Relaxed structures from a DFT study of these cases:
- tetrakis(dimethylamido)hafnium adsorbed on a full inhibitor layer of butanethiol (bound by BuSH → C4H9S* + ½ H2; 5.4 per nm²) on bare Pt(111)
- the reaction Hf(NMe2)4 → C8H23HfN4* + H* (by C-H scission; Hf(NMe2)4 = tetrakis(dimethylamido)hafnium) at a full inhibitor layer of butanethiol (bound by BuSH → C4H9S* + ½ H2; 5.4 per nm²) on bare Pt(111)
- the reaction [C4H9S]* + Hf(NMe2)4 → NMe2* + [C4H9S]Hf(NMe2)3 (Hf(NMe2)4 = tetrakis(dimethylamido)hafnium) at a full inhibitor layer of butanethiol (bound by BuSH → C4H9S* + ½ H2; 5.4 per nm²) on bare Pt(111)
- the reaction Hf(NMe2)4 → Hf(NMe2)3* + NMe2* (Hf(NMe2)4 = tetrakis(dimethylamido)hafnium) at a full inhibitor layer of butanethiol (bound by BuSH → C4H9S* + ½ H2; 5.4 per nm²) on bare Pt(111)
- tetrakis(dimethylamido)hafnium adsorbed on a full inhibitor layer of butanethiol (bound by BuSH → C4H9S* + ½ H2; 5.4 per nm²), less one molecule per cell, on bare Pt(111)
- the reaction Hf(NMe2)4 → C8H23HfN4* + H* (by C-H scission; Hf(NMe2)4 = tetrakis(dimethylamido)hafnium) at a full inhibitor layer of butanethiol (bound by BuSH → C4H9S* + ½ H2; 5.4 per nm²), less one molecule per cell, on bare Pt(111)
- the reaction Hf(NMe2)4 → Hf(NMe2)3* + NMe2* (Hf(NMe2)4 = tetrakis(dimethylamido)hafnium) at a full inhibitor layer of butanethiol (bound by BuSH → C4H9S* + ½ H2; 5.4 per nm²), less one molecule per cell, on bare Pt(111)
- the reaction [C4H9S]* + Hf(NMe2)4 → NMe2* + [C4H9S]Hf(NMe2)3 (Hf(NMe2)4 = tetrakis(dimethylamido)hafnium) at a full inhibitor layer of butanethiol (bound by BuSH → C4H9S* + ½ H2; 5.4 per nm²), less one molecule per cell, on bare Pt(111)

They can include metastable forms and reference structures, such as a clean host or a free molecule. Learned potentials proposed many of the starting structures, and made any amorphous part.

A slab (C44H105HfN4Pt100S9), relaxed in r2SCAN+rVV10 with the first 50 atoms held:
263
Lattice="13.878 0 0 -6.939 12.0187 0 0 0 35" pbc="T T F"
Pt 0 1.602 6
Pt 2.776 1.602 6
Pt 5.551 1.602 6
Pt 8.327 1.602 6
Pt 11.102 1.602 6
Pt -1.388 4.006 6
Pt 1.388 4.006 6
Pt 4.163 4.006 6
Pt 6.939 4.006 6
Pt 9.715 4.006 6
Pt -2.776 6.41 6
Pt 0 6.41 6
Pt 2.776 6.41 6
Pt 5.551 6.41 6
Pt 8.327 6.41 6
Pt -4.163 8.814 6
Pt -1.388 8.814 6
Pt 1.388 8.814 6
Pt 4.163 8.814 6
Pt 6.939 8.814 6
Pt -5.551 11.217 6
Pt -2.776 11.217 6
Pt 0 11.217 6
Pt 2.776 11.217 6
Pt 5.551 11.217 6
Pt 1.388 0.801 8.266
Pt 4.163 0.801 8.266
Pt 6.939 0.801 8.266
Pt 9.715 0.801 8.266
Pt 12.49 0.801 8.266
Pt 0 3.205 8.266
Pt 2.776 3.205 8.266
Pt 5.551 3.205 8.266
Pt 8.327 3.205 8.266
Pt 11.102 3.205 8.266
Pt -1.388 5.609 8.266
Pt 1.388 5.609 8.266
Pt 4.163 5.609 8.266
Pt 6.939 5.609 8.266
Pt 9.715 5.609 8.266
Pt -2.776 8.012 8.266
Pt 0 8.012 8.266
Pt 2.776 8.012 8.266
Pt 5.551 8.012 8.266
Pt 8.327 8.012 8.266
Pt -4.163 10.416 8.266
Pt -1.388 10.416 8.266
Pt 1.388 10.416 8.266
Pt 4.163 10.416 8.266
Pt 6.939 10.416 8.266
Pt 2.781 0.003 10.493
Pt -1.356 2.367 10.468
Pt 4.163 2.386 10.476
Pt 6.999 2.402 10.549
Pt -2.756 4.799 10.494
Pt 0.046 4.78 10.468
Pt 2.79 4.808 10.512
Pt 5.574 4.81 10.495
Pt 8.342 4.78 10.509
Pt -4.156 7.198 10.489
Pt 1.442 7.202 10.47
Pt 6.913 7.218 10.524
Pt -0.002 9.569 10.489
Pt 8.314 9.584 10.509
Pt -1.377 11.969 10.497
Pt 1.376 11.973 10.543
Pt 4.17 11.975 10.519
Pt 6.933 12.003 10.507
Pt 9.72 2.417 10.556
Pt -1.42 7.23 10.581
Pt -2.812 9.617 10.609
Pt 2.853 9.629 10.581
Pt 1.417 2.395 10.68
Pt 4.194 7.212 10.688
Pt 5.582 9.608 10.739
Pt 5.584 1.567 12.671
Pt 11.127 1.58 12.697
Pt -1.306 3.948 12.681
Pt 4.181 3.949 12.701
Pt 0.058 6.348 12.704
Pt 8.361 6.308 12.675
Pt 1.441 8.743 12.696
Pt -5.537 11.184 12.703
Pt -4.072 8.765 12.831
Pt -0.04 11.097 12.835
Pt -2.809 11.181 12.848
Pt 0.065 1.598 12.887
Pt 2.789 1.594 12.938
Pt 8.324 1.561 12.887
Pt 6.964 3.907 12.855
Pt 9.8 3.918 12.917
Pt -2.659 6.342 12.862
Pt 2.862 6.403 12.901
Pt 5.588 6.388 12.944
Pt -1.33 8.665 12.921
Pt 2.787 11.157 12.918
Pt 1.433 3.936 12.952
Pt 6.941 8.831 12.957
Pt 5.577 11.155 12.983
Pt 4.179 8.791 13.131
S 8.442 8.17 14.546
S 12.834 0.696 14.634
S 1.699 5.457 14.645
S 8.761 0.263 14.705
S 3.48 0.365 14.73
S 6.025 4.891 14.671
S 10.428 5.245 14.702
S -0.837 9.941 14.748
H 0.975 8.361 15.046
H 5.774 1.066 15.138
H -1.685 3.657 15.277
S 3.807 8.813 15.361
H 10.219 2.004 15.537
H 3.535 4.143 15.534
H -4.358 10.062 15.639
C 4.832 1.186 15.683
H 4.578 2.25 15.684
C -2.065 4.582 15.723
H -1.266 5.329 15.687
C 0.536 9.152 15.664
H -6.203 11.446 15.699
H 8.119 4.47 15.757
H 5.826 7.579 15.796
H 1.299 9.921 15.801
C 9.844 1.065 15.945
C 0.119 0.271 16.005
C 2.871 4.897 15.954
C 7.269 5.1 16.021
H 7.611 6.137 16.04
C -4.889 9.181 16.001
H 6.063 9.311 16.013
H 10.681 0.381 16.085
H 0.767 1.146 16.112
H 3.458 5.795 16.179
C 5.375 8.484 16.21
H -3.149 7.956 16.293
H 8.085 9.482 16.536
H -0.64 7.765 16.809
H 1.651 3.428 16.943
C -4.018 8.289 16.871
C 0.06 8.591 16.992
C 4.937 0.643 17.1
H 8.175 1.856 17.071
H 10.478 3.63 17.105
C 11.289 4.366 17.134
H 9.299 7.384 17.137
H 5.645 11.118 17.131
H -1.6 11.642 17.074
C 9.064 1.234 17.243
H 6.182 3.656 17.17
C 2.095 4.408 17.162
H 1.821 7.386 17.224
H 1.007 11.42 17.237
C 13.173 0.015 17.257
C 6.62 4.652 17.32
H 12.444 0.827 17.377
H 1.257 5.086 17.355
H -3.035 5.295 17.51
H -3.987 11.933 17.489
H 5.688 1.257 17.615
H 5.782 5.314 17.572
H -0.494 9.354 17.555
H -0.995 3.022 17.682
C 5.119 8.319 17.701
H 3.139 1.63 17.756
C 1.243 8.099 17.822
C 3.637 0.664 17.897
H 9.7 1.789 17.945
H 4.479 7.442 17.864
H -2.841 9.776 17.878
H 2.609 11.28 17.93
C 1.725 11.929 17.884
H 7.047 7.418 17.974
H 1.919 8.941 18.008
C -1.508 3.896 18.101
C -3.56 8.994 18.144
H 4.555 9.178 18.088
H 3.836 3.7 18.232
H 8.469 3.99 18.196
H -0.745 4.676 18.189
C 2.958 4.328 18.42
H 6.979 9.1 18.446
H -6.055 11.167 18.437
C 7.599 4.585 18.49
C 6.42 8.158 18.482
C -6.814 11.951 18.533
H 3.345 5.33 18.643
H -4.41 9.505 18.611
H 0.677 0.871 18.661
H 7.979 5.587 18.717
H -2.11 7.476 18.699
H 0.173 6.603 18.968
C 0.822 7.467 19.137
C -2.944 8.024 19.143
H 7.166 0.692 19.245
C 8.064 0.071 19.271
C 3.87 0.408 19.379
H 11.091 2.745 19.424
H 1.826 2.779 19.432
H 6.63 2.95 19.527
C 11.81 3.567 19.478
H -3.684 7.289 19.473
H -2.522 11.492 19.533
C 2.181 3.797 19.617
H 5.629 10.758 19.638
C 6.958 3.974 19.729
H 1.685 7.125 19.714
H 0.84 11.121 19.687
H 4.462 1.211 19.828
H 1.305 4.42 19.816
H 0.267 8.169 19.766
C 6.188 11.691 19.752
H 2.93 0.338 19.931
H 12.398 0.477 19.882
H 11.29 4.43 19.904
C 6.204 7.746 19.929
H 8.77 0.539 19.963
H 6.079 4.542 20.043
H 5.658 6.801 19.985
H -2.568 8.54 20.03
H -1.28 3.275 20.176
H 3.091 9.234 20.333
H 2.794 3.776 20.521
H 7.151 7.617 20.459
H 5.617 8.492 20.469
H 7.654 3.94 20.57
H 6.776 11.619 20.669
H -0.788 5.774 21.02
H 3.356 6.869 21.303
H -0.79 9.815 21.283
C 2.976 9.568 21.378
H 2.339 10.454 21.379
H -0.666 11.541 21.645
H 3.975 9.874 21.728
H 0.817 5.787 21.759
C -0.253 5.821 21.981
H -2.608 7.062 22.084
C -0.983 10.571 22.055
N 2.409 8.54 22.217
H -2.075 10.617 22.2
C 3.247 7.361 22.283
H -0.511 4.906 22.539
H 4.261 7.6 22.64
N -0.589 7.015 22.72
H 2.828 6.621 22.977
C -2.007 7.081 23.006
Hf 0.706 8.473 23.33
N -0.282 10.247 23.282
H -2.252 8.003 23.542
H -2.338 6.233 23.626
H 6.759 0.213 24.003
C -0.517 11.231 24.314
H -1.588 11.315 24.559
H 3.144 8.998 25.06
H 0.018 10.96 25.225
N 1.243 8.128 25.261
H -0.535 7.142 25.794
C 2.53 8.496 25.813
C 0.426 7.428 26.23
H 3.087 7.616 26.169
H 0.915 6.508 26.587
H 2.424 9.179 26.669
H 0.222 8.051 27.113

A slab (C44H105HfN4Pt100S9), relaxed in r2SCAN+rVV10 with the first 50 atoms held:
263
Lattice="13.878 0 0 -6.939 12.0187 0 0 0 35" pbc="T T F"
Pt 0 1.602 6
Pt 2.776 1.602 6
Pt 5.551 1.602 6
Pt 8.327 1.602 6
Pt 11.102 1.602 6
Pt -1.388 4.006 6
Pt 1.388 4.006 6
Pt 4.163 4.006 6
Pt 6.939 4.006 6
Pt 9.715 4.006 6
Pt -2.776 6.41 6
Pt 0 6.41 6
Pt 2.776 6.41 6
Pt 5.551 6.41 6
Pt 8.327 6.41 6
Pt -4.163 8.814 6
Pt -1.388 8.814 6
Pt 1.388 8.814 6
Pt 4.163 8.814 6
Pt 6.939 8.814 6
Pt -5.551 11.217 6
Pt -2.776 11.217 6
Pt 0 11.217 6
Pt 2.776 11.217 6
Pt 5.551 11.217 6
Pt 1.388 0.801 8.266
Pt 4.163 0.801 8.266
Pt 6.939 0.801 8.266
Pt 9.715 0.801 8.266
Pt 12.49 0.801 8.266
Pt 0 3.205 8.266
Pt 2.776 3.205 8.266
Pt 5.551 3.205 8.266
Pt 8.327 3.205 8.266
Pt 11.102 3.205 8.266
Pt -1.388 5.609 8.266
Pt 1.388 5.609 8.266
Pt 4.163 5.609 8.266
Pt 6.939 5.609 8.266
Pt 9.715 5.609 8.266
Pt -2.776 8.012 8.266
Pt 0 8.012 8.266
Pt 2.776 8.012 8.266
Pt 5.551 8.012 8.266
Pt 8.327 8.012 8.266
Pt -4.163 10.416 8.266
Pt -1.388 10.416 8.266
Pt 1.388 10.416 8.266
Pt 4.163 10.416 8.266
Pt 6.939 10.416 8.266
Pt 2.78 0.004 10.493
Pt -1.357 2.367 10.469
Pt 4.163 2.387 10.475
Pt 7.001 2.401 10.549
Pt -2.756 4.799 10.493
Pt 0.046 4.78 10.467
Pt 2.79 4.809 10.511
Pt 5.575 4.811 10.494
Pt 8.342 4.779 10.509
Pt -4.156 7.198 10.489
Pt 1.442 7.202 10.47
Pt 6.913 7.219 10.524
Pt -0.001 9.569 10.488
Pt 8.313 9.585 10.507
Pt -1.376 11.97 10.495
Pt 1.376 11.973 10.545
Pt 4.169 11.976 10.52
Pt 6.932 12.003 10.507
Pt 9.72 2.418 10.559
Pt -1.42 7.231 10.579
Pt -2.812 9.618 10.607
Pt 2.853 9.63 10.583
Pt 1.416 2.396 10.68
Pt 4.194 7.214 10.688
Pt 5.581 9.609 10.742
Pt 5.584 1.569 12.668
Pt 11.126 1.578 12.7
Pt -1.307 3.949 12.681
Pt 4.181 3.95 12.7
Pt 0.058 6.348 12.702
Pt 8.361 6.308 12.675
Pt 1.441 8.742 12.696
Pt -5.538 11.186 12.703
Pt -4.072 8.766 12.83
Pt -0.038 11.099 12.832
Pt -2.809 11.182 12.843
Pt 0.065 1.6 12.886
Pt 2.788 1.597 12.936
Pt 8.326 1.56 12.895
Pt 6.964 3.908 12.854
Pt 9.801 3.917 12.92
Pt -2.661 6.343 12.86
Pt 2.863 6.403 12.902
Pt 5.59 6.39 12.942
Pt -1.331 8.665 12.917
Pt 2.786 11.155 12.922
Pt 1.433 3.938 12.953
Pt 6.944 8.834 12.958
Pt 5.576 11.157 12.985
Pt 4.181 8.791 13.136
S 8.447 8.177 14.55
S 12.831 0.701 14.635
S 1.703 5.458 14.649
S 8.76 0.257 14.714
S 3.487 0.369 14.725
S 6.025 4.896 14.669
S 10.433 5.247 14.703
S -0.835 9.944 14.742
H 0.973 8.359 15.038
H 5.787 1.047 15.14
H -1.656 3.677 15.261
S 3.817 8.816 15.368
H 3.533 4.133 15.534
H 10.215 1.994 15.557
H -4.351 10.073 15.639
C 4.842 1.189 15.674
H 4.602 2.256 15.655
H 8.126 4.465 15.732
C -2.05 4.593 15.717
H -1.262 5.352 15.683
C 0.539 9.155 15.653
H -6.211 11.44 15.693
H 5.84 7.584 15.782
H 1.306 9.922 15.782
C 0.12 0.271 16.001
C 9.843 1.051 15.96
C 2.881 4.899 15.953
C 7.281 5.096 16.008
H 7.626 6.132 16.026
C -4.88 9.19 16.003
H 6.075 9.314 16.013
H 10.684 0.368 16.093
H 0.776 1.141 16.102
H 3.481 5.793 16.163
C 5.39 8.484 16.207
H -3.138 7.966 16.288
H 8.095 9.49 16.539
H -0.635 7.779 16.811
C -4.006 8.299 16.87
H 1.65 3.457 16.964
C 0.068 8.604 16.986
C 4.922 0.665 17.099
H 8.151 1.794 17.082
H 10.532 3.595 17.103
C 11.318 4.356 17.129
H 9.313 7.394 17.137
H 5.641 11.132 17.138
H -1.611 11.665 17.095
H 6.207 3.646 17.161
C 2.112 4.43 17.173
H 1.823 7.393 17.225
C 13.181 0.023 17.26
C 9.064 1.21 17.26
C 6.646 4.641 17.311
H 1.104 11.339 17.281
H 12.463 0.843 17.389
H 1.287 5.123 17.37
H -3.032 5.27 17.51
H -0.482 9.373 17.547
H -4.006 11.956 17.459
H 5.662 1.287 17.622
H 5.812 5.302 17.578
H 3.109 1.657 17.705
H -0.911 3.072 17.657
C 5.149 8.303 17.7
C 1.25 8.115 17.817
C 3.607 0.694 17.87
H 4.506 7.427 17.858
H 7.079 7.397 17.922
H -2.827 9.788 17.872
C 1.779 11.903 17.93
H 9.679 1.803 17.95
H 1.932 8.955 17.993
H 2.694 11.302 18.015
C -1.456 3.921 18.086
H 8.513 3.985 18.149
C -3.541 9.003 18.141
H 4.593 9.16 18.102
H 3.848 3.695 18.23
H -0.725 4.73 18.177
C 2.986 4.345 18.421
H 7.02 9.066 18.439
H -6.032 11.162 18.407
C 7.642 4.567 18.465
C 6.461 8.124 18.459
C -6.789 11.945 18.524
H 3.399 5.34 18.63
H -4.389 9.509 18.618
H 0.705 0.863 18.652
H 8.017 5.57 18.699
H -2.096 7.471 18.665
H 0.17 6.641 18.98
C 0.825 7.502 19.138
C -2.911 8.031 19.13
H 7.139 0.613 19.221
C 8.075 0.054 19.297
C 3.811 0.458 19.359
H 11.214 2.694 19.41
H 1.814 2.841 19.456
H 6.713 2.907 19.497
C -1.993 3.556 19.464
H -3.651 7.306 19.484
H -2.596 11.537 19.532
C 2.212 3.845 19.633
H 5.68 10.736 19.645
C 7.028 3.933 19.706
H 1.685 7.164 19.721
H 4.407 1.259 19.805
H 1.364 4.501 19.847
H 0.275 8.219 19.756
H 0.906 11.106 19.754
C 6.237 11.67 19.756
H 2.863 0.408 19.898
H 12.447 0.452 19.911
H 11.318 4.386 19.894
H 5.709 6.737 19.941
C 6.273 7.673 19.899
H 8.73 0.599 19.984
H 6.146 4.485 20.04
H -2.499 8.545 20.002
H -1.186 3.308 20.158
H 3.297 9.095 20.242
H 7.231 7.509 20.398
H 2.84 3.801 20.525
H 7.737 3.899 20.536
H 5.717 8.413 20.477
H 6.845 11.591 20.66
H -1.397 6.219 21.017
H 2.615 10.41 21.217
H 3.305 6.757 21.271
C 3.166 9.469 21.271
H -0.878 11.819 21.309
H 0.281 5.942 21.5
H -1.596 10.225 21.579
H 4.172 9.687 21.665
C -0.718 6.162 21.881
N 2.463 8.521 22.102
C -1.113 11.07 22.078
C 3.179 7.27 22.239
H -2.781 7.819 22.427
H -1.044 5.308 22.494
H 8.042 0.465 22.643
N -0.712 7.39 22.637
H 4.185 7.417 22.661
N 0.078 10.639 22.774
H -1.849 11.527 22.759
H 2.641 6.584 22.906
Hf 0.724 8.741 23.125
C -2.011 7.696 23.204
C 0.77 11.75 23.393
H -1.979 8.635 23.773
H -2.357 6.909 23.891
H 1.657 11.404 23.933
H 7.073 0.265 24.116
H 3.121 9.418 24.841
N 1.234 8.533 25.095
C 2.485 9.019 25.636
H -0.525 7.558 25.707
C 0.408 7.944 26.126
H 3.048 8.217 26.138
H 2.331 9.818 26.378
H 0.917 7.104 26.623
H 0.147 8.672 26.91

A slab (C36H81Pt100S9), relaxed in r2SCAN+rVV10 with the first 50 atoms held:
226
Lattice="13.878 0 0 -6.939 12.0187 0 0 0 27.5" pbc="T T F"
Pt 0 1.602 6
Pt 2.776 1.602 6
Pt 5.551 1.602 6
Pt 8.327 1.602 6
Pt 11.102 1.602 6
Pt -1.388 4.006 6
Pt 1.388 4.006 6
Pt 4.163 4.006 6
Pt 6.939 4.006 6
Pt 9.715 4.006 6
Pt -2.776 6.41 6
Pt 0 6.41 6
Pt 2.776 6.41 6
Pt 5.551 6.41 6
Pt 8.327 6.41 6
Pt -4.163 8.814 6
Pt -1.388 8.814 6
Pt 1.388 8.814 6
Pt 4.163 8.814 6
Pt 6.939 8.814 6
Pt -5.551 11.217 6
Pt -2.776 11.217 6
Pt 0 11.217 6
Pt 2.776 11.217 6
Pt 5.551 11.217 6
Pt 1.388 0.801 8.266
Pt 4.163 0.801 8.266
Pt 6.939 0.801 8.266
Pt 9.715 0.801 8.266
Pt 12.49 0.801 8.266
Pt 0 3.205 8.266
Pt 2.776 3.205 8.266
Pt 5.551 3.205 8.266
Pt 8.327 3.205 8.266
Pt 11.102 3.205 8.266
Pt -1.388 5.609 8.266
Pt 1.388 5.609 8.266
Pt 4.163 5.609 8.266
Pt 6.939 5.609 8.266
Pt 9.715 5.609 8.266
Pt -2.776 8.012 8.266
Pt 0 8.012 8.266
Pt 2.776 8.012 8.266
Pt 5.551 8.012 8.266
Pt 8.327 8.012 8.266
Pt -4.163 10.416 8.266
Pt -1.388 10.416 8.266
Pt 1.388 10.416 8.266
Pt 4.163 10.416 8.266
Pt 6.939 10.416 8.266
Pt -1.352 2.352 10.533
Pt 4.158 2.372 10.484
Pt -2.755 4.802 10.491
Pt 0.044 4.806 10.458
Pt 2.815 4.819 10.507
Pt 5.6 4.816 10.486
Pt 8.349 4.778 10.517
Pt -4.15 7.221 10.482
Pt 1.455 7.204 10.464
Pt 6.925 7.261 10.54
Pt 0.017 9.591 10.501
Pt 2.825 9.629 10.543
Pt -6.88 11.988 10.546
Pt -4.189 11.997 10.544
Pt -1.392 11.973 10.513
Pt 1.371 12.001 10.546
Pt 4.179 12.01 10.51
Pt 1.419 2.439 10.588
Pt 6.997 2.399 10.57
Pt 9.755 2.405 10.558
Pt -1.405 7.235 10.587
Pt -2.784 9.606 10.579
Pt 5.543 9.616 10.561
Pt -5.531 9.653 10.588
Pt 4.2 7.206 10.684
Pt 5.546 1.563 12.718
Pt -1.245 4.028 12.684
Pt 4.223 3.976 12.686
Pt 0.108 6.386 12.709
Pt 8.376 6.388 12.674
Pt 1.475 8.709 12.701
Pt 0.163 1.582 12.81
Pt 11.327 1.661 12.835
Pt -4.031 8.678 12.849
Pt 7.06 8.863 12.824
Pt 2.813 11.048 12.812
Pt -2.83 11.135 12.783
Pt 5.575 11.117 12.76
Pt 2.838 1.574 12.862
Pt 8.252 1.633 12.865
Pt 1.471 3.933 12.902
Pt 9.808 3.941 12.863
Pt 6.969 3.954 12.88
Pt -2.603 6.358 12.872
Pt 2.911 6.388 12.916
Pt -1.275 8.739 12.909
Pt 0.099 11.185 12.859
Pt 5.66 6.409 12.969
Pt 4.261 8.737 13.074
S 9.762 0.741 14.259
S 13.775 0.028 14.37
S 3.132 0.105 14.603
S 1.754 5.414 14.638
Pt -5.531 10.433 14.628
S 6.043 4.937 14.697
S 10.418 5.231 14.672
S -0.734 10.068 14.702
S -4.662 8.367 15.034
S 3.976 8.849 15.32
H 5.341 0.596 15.381
H -1.811 3.61 15.436
H 0.511 8.137 15.427
H 1.522 9.582 15.432
H 3.324 3.781 15.49
H -1.238 5.276 15.569
C -2.093 4.618 15.75
H 8.259 5.119 15.694
H 6.021 7.674 15.679
C 0.541 9.194 15.704
C 4.358 0.77 15.828
H 12.554 1.516 15.752
H 4.174 1.847 15.838
H 6.263 9.397 15.828
C 2.876 4.685 15.908
H 1.336 11.971 15.898
C 9.342 0.184 15.964
C -0.474 0.862 15.961
H 0.413 1.486 16.12
C 7.243 5.267 16.054
H 3.663 5.424 16.072
H -2.662 7.628 16.111
C 5.59 8.579 16.105
H -2.779 9.394 16.138
H 2.968 11.268 16.075
H 7.136 6.315 16.341
C -3.338 8.471 16.284
H 9.085 2.104 16.907
H 1.208 3.786 16.919
H 10.712 1.448 17.032
H 7.15 3.308 16.954
H 5.258 11.443 17.005
C 9.65 1.178 17.061
H 6.987 11.133 17.074
C 6.234 11.929 17.116
C 4.258 0.173 17.215
C 6.878 4.341 17.206
C 2.061 4.431 17.16
C -2.557 4.685 17.199
C 0.243 9.39 17.181
H -2.535 11.109 17.167
H 5.789 4.334 17.335
H 10.593 3.889 17.393
H -3.088 5.63 17.369
H -0.76 9.014 17.405
H 0.235 10.46 17.425
H 1.637 5.382 17.506
H 3.259 0.341 17.638
H 6.3 0.667 17.622
C -4.02 8.39 17.642
C 5.449 8.481 17.618
H 5.215 6.352 17.743
H 3.705 7.23 17.684
H 9.227 7.492 17.671
H -4.702 9.244 17.746
H 1.288 7.616 17.779
H 2.26 9.066 17.854
H 3.191 2.801 17.987
H -0.844 3.657 18
H -0.693 5.398 17.986
H 4.944 9.378 17.999
C 5.328 0.79 18.114
C 4.709 7.247 18.117
H 6.46 8.498 18.051
C 1.259 8.674 18.065
H 5.167 1.871 18.182
C -1.399 4.583 18.185
C 2.877 3.807 18.285
C 9.313 0.568 18.423
H 3.796 4.387 18.427
H 8.24 0.356 18.463
C 13.273 0.629 18.457
H 0.399 1.062 18.548
H 12.58 1.478 18.476
H 8.61 4.613 18.468
C 7.525 4.756 18.525
H 2.874 11.613 18.509
H 7.37 5.831 18.675
H -2.322 7.555 18.669
C -3.053 8.359 18.819
H -2.479 9.291 18.845
C 5.371 0.181 19.507
H 9.26 2.449 19.498
H 1.195 3.151 19.493
C 0.934 8.806 19.547
H -1.332 11.134 19.463
C 9.704 1.456 19.594
H 10.787 1.581 19.647
H 7.039 2.911 19.558
C 2.107 3.744 19.598
C -1.854 4.633 19.637
C 4.625 7.2 19.637
H 5.052 11.304 19.579
C 6.057 11.728 19.638
C 6.945 3.989 19.706
H 6.761 10.892 19.654
H 5.88 4.21 19.822
H -0.064 8.416 19.765
H 11.339 3.813 19.862
H 1.81 4.747 19.92
H -2.38 5.566 19.851
H 0.953 9.854 19.86
H 4.408 0.287 20.014
H 4.067 6.329 19.989
H 4.126 8.093 20.024
H 6.127 0.662 20.132
H 5.622 7.163 20.087
H 9.535 7.23 20.146
C -3.776 8.165 20.144
H 1.648 8.259 20.165
H -1.008 4.561 20.323
H -4.485 8.978 20.322
H 2.708 3.301 20.395
H 9.374 1.033 20.545
H 13.078 0.239 20.589
H 7.445 4.244 20.643
H -3.081 8.138 20.986
